Relaxed structures from a DFT study of an O vacancy near the interface of amorphous Al2O3 on bixbyite In2O3(001)

They can include metastable forms and reference structures, such as a clean host or a free molecule. Learned potentials proposed many of the starting structures, and made any amorphous part.

A reaction's end (Al44H2In48O137, charge +2), relaxed in HSE06:
231
Lattice="10.1571 0 0 0 10.1571 0 0 0 26.5713" pbc="T T T"
O 6.461 4.014 0.157
O 1.957 4.505 0.276
O 3.875 9.495 0.345
In 2.684 7.792 0.959
In 7.874 2.7 1.118
In 0.089 4.96 1.089
In 0.217 9.852 1.079
In 5.296 0.575 1.242
In 2.716 2.792 1.246
In 7.621 7.768 1.152
In 5.362 5.44 1.269
O 9.312 1.251 2.097
O 1.201 6.439 2.135
O 6.317 9.1 2.13
O 4.202 4.046 2.238
O 4.011 6.797 2.326
O 1.718 9.174 2.412
O 3.669 1.341 2.546
O 8.746 4.137 2.48
O 6.803 6.349 2.525
O 9.081 8.675 2.473
O 6.503 1.734 2.622
O 1.377 3.633 2.687
In 7.824 0.129 3.319
In 2.659 5.245 3.304
In 0.483 7.758 3.64
In 9.983 2.67 3.675
In 5.525 7.762 3.658
In 4.92 2.677 3.754
In 2.672 0.15 3.983
In 7.794 5.219 4.051
O 1.352 1.688 4.829
O 6.446 3.671 4.826
O 9.113 6.798 4.797
O 4.012 8.72 4.755
O 8.75 1.263 4.867
O 3.66 4.13 4.909
O 1.733 6.348 4.87
O 6.795 9.186 4.85
O 6.323 6.43 5.229
O 1.26 9.099 5.203
O 4.108 1.327 5.273
O 9.205 4.022 5.254
In 0.159 0.481 6.202
In 2.691 2.69 6.204
In 7.782 2.682 6.211
In 5.223 4.887 6.219
In 0.164 5.57 6.193
In 2.676 7.764 6.191
In 7.758 7.768 6.185
In 5.235 9.955 6.188
O 6.345 1.343 7.187
O 1.268 4.031 7.196
O 4.099 6.421 7.186
O 9.185 9.108 7.168
O 8.735 6.346 7.543
O 3.654 9.184 7.539
O 1.723 1.268 7.577
O 9.116 1.709 7.636
O 6.794 4.1 7.554
O 1.342 6.794 7.627
O 6.419 8.737 7.616
O 4.026 3.643 7.673
In 7.759 0.149 8.373
In 2.679 5.219 8.388
In 0.503 2.685 8.729
In 5.574 2.676 8.745
In 4.87 7.773 8.708
In 9.949 7.762 8.71
In 2.692 0.146 9.075
In 7.775 5.221 9.056
O 6.406 6.794 9.826
O 1.325 8.736 9.845
O 4.035 1.703 9.942
O 9.122 3.645 9.861
O 3.63 6.35 9.933
O 8.717 9.191 9.925
O 6.801 1.246 9.954
O 1.716 4.117 9.975
O 1.266 1.344 10.337
O 6.373 4.029 10.293
O 9.192 6.42 10.319
O 4.099 9.117 10.317
In 7.789 2.692 11.248
In 5.222 5.557 11.204
In 2.661 7.767 11.226
In 7.727 7.762 11.225
In 0.122 9.974 11.231
In 5.215 0.491 11.296
In 2.679 2.67 11.301
In 0.138 4.863 11.263
O 4.138 4.013 12.179
O 6.296 9.1 12.29
O 9.227 1.36 12.369
O 1.207 6.391 12.38
O 8.758 4.098 12.626
O 6.774 6.335 12.573
O 3.98 6.808 12.639
O 9.068 8.763 12.62
O 1.673 9.138 12.57
O 6.449 1.769 12.654
O 1.358 3.623 12.728
O 3.624 1.287 12.854
In 7.738 0.124 13.364
In 2.706 5.236 13.389
In 4.92 2.748 13.799
In 5.494 7.634 13.797
In 0.374 7.753 13.764
In 10.016 2.735 13.881
In 7.844 5.282 14.097
In 2.566 10.144 14.145
O 3.669 4.11 14.832
O 8.867 6.984 14.816
O 4.209 9.072 14.89
O 6.651 3.609 15.044
O 6.906 9 15.002
O 8.706 1.145 15.159
O 1.269 1.532 15.21
O 6.08 6.161 15.246
O 5.74 1.3 15.28
O 9.242 4.081 15.339
O 2.233 6.362 15.306
O 1.025 9.096 15.257
Al 7.264 2.075 15.743
Al 5.502 9.821 15.784
Al 8.024 8.02 15.975
Al 10.134 0.185 16.078
Al 6.048 4.765 16.282
Al 3.041 4.934 16.292
O 1.456 4.041 16.42
H 3.605 1.362 16.507
Al 10.007 4.797 16.745
Al 1.565 2.341 16.817
Al 1.687 7.132 16.822
O 9.143 9.062 16.893
H 3.358 0.922 17.069
O 4.623 4.111 17.114
O 0.031 6.509 17.185
O 7.508 4.854 17.398
O 7.093 7.567 17.38
O 7.274 2.06 17.503
O 5.625 9.818 17.509
O 0.544 1.101 17.563
O 2.828 6.043 17.723
O 1.447 8.475 17.987
O 9.727 3.896 18.334
O 2.395 2.842 18.393
Al 9.828 8.165 18.37
Al 7.966 3.388 18.477
Al 7.6 6.287 18.45
Al 4.152 3.239 18.576
Al 5.853 8.268 18.613
Al 6.46 0.816 18.676
O 4.123 8.001 18.958
Al 0.717 0.723 19.321
O 4.927 1.771 19.29
Al 2.584 8.718 19.349
Al 1.061 3.641 19.406
O 6.192 6.59 19.397
Al 3.341 6.218 19.47
O 8.904 6.965 19.466
O 6.773 9.44 19.607
O 9.706 9.555 19.596
O 2.427 0.28 19.713
O 6.872 3.935 19.709
O 4.257 4.56 19.694
O 7.683 1.507 19.947
O 0.302 2.222 20.195
O 1.851 4.926 20.257
O 2.093 7.351 20.314
Al 5.938 5.348 20.635
Al 8.203 9.865 20.661
Al 3.938 1.022 20.772
Al 6.518 2.605 20.933
O 4.293 6.299 21.209
Al 8.582 6.815 21.288
O 3.103 2.488 21.494
Al 3.719 4.232 21.459
Al 9.314 2.304 21.634
O 5.552 1.262 21.703
O 7.324 5.698 21.725
Al 1.668 6.19 21.677
O 5.468 3.969 21.807
O 7.891 8.404 21.791
O 3.726 9.534 21.751
O 9.167 0.565 21.996
O 10.061 6.144 22.024
O 7.79 2.982 22.094
Al 3.997 7.753 22.21
O 0.179 3.436 22.525
O 2.518 4.688 22.684
Al 1.849 2.882 22.84
O 1.483 0.999 22.921
O 2.414 7.377 22.872
Al 6.956 4.256 23.115
Al 2.929 0.03 23.196
Al 0.004 0.097 23.403
Al 9.973 4.991 23.434
Al 6.946 8.335 23.352
Al 5.734 1.22 23.47
O 5.232 7.777 23.481
O 0.123 8.598 23.952
O 6.911 10.064 23.967
O 4.108 0.961 24.096
O 6.172 2.762 24.157
O 8.441 4.71 24.175
O 6.139 5.432 24.164
O 7.965 7.426 24.433
O 1.676 3.166 24.608
O 0.893 5.889 24.563
Al 1.774 7.731 24.561
O 2.509 9.383 24.648
O 9.497 1.09 24.765
Al 4.842 6.368 24.912
Al 2.345 4.888 25.181
O 4.126 4.605 25.301
Al 7.501 5.856 25.257
Al 7.935 0.383 25.377
Al 9.462 7.82 25.406
O 3.152 6.831 25.463
Al 0.481 2.275 25.587
Al 5.276 3.279 25.588
Al 3.234 0.498 25.753
O 6.041 6.737 26.295
O 0.898 8.103 26.32
O 8.628 9.188 26.317
O 4.221 2.017 26.428
O 1.594 1.187 26.534
O 6.942 1.194 26.512
O 8.805 6.38 26.537
O 9.588 3.241 26.56
